Relaxed crystal structures

ScTaGe (P4/nmm), relaxed in r2SCAN:
{"group": "P4/nmm", "origin": 2, "cell": {"a": 3.913, "c": 7.422}, "sites": [["Sc", "2c", 0.25, 0.25, 0.3514], ["Ta", "2a", 0.75, 0.25, 0], ["Ge", "2c", 0.25, 0.25, 0.7367]]}

LaScGe3 (P63/mmc), relaxed in r2SCAN:
{"group": "P6_3/mmc", "cell": {"a": 6.422, "c": 6.24}, "sites": [["La", "2c", "1/3", "2/3", 0.25], ["Sc", "2a", 0, 0, 0], ["Ge", "6h", 0.7972, 0.5944, 0.25]]}

ScTaGe (I4/mmm), relaxed in r2SCAN:
{"group": "I4/mmm", "cell": {"a": 3.902, "c": 14.897}, "sites": [["Ta", "4c", 0, 0.5, 0], ["Sc", "4e", 0, 0, 0.3256], ["Ge", "4e", 0, 0, 0.1339]]}
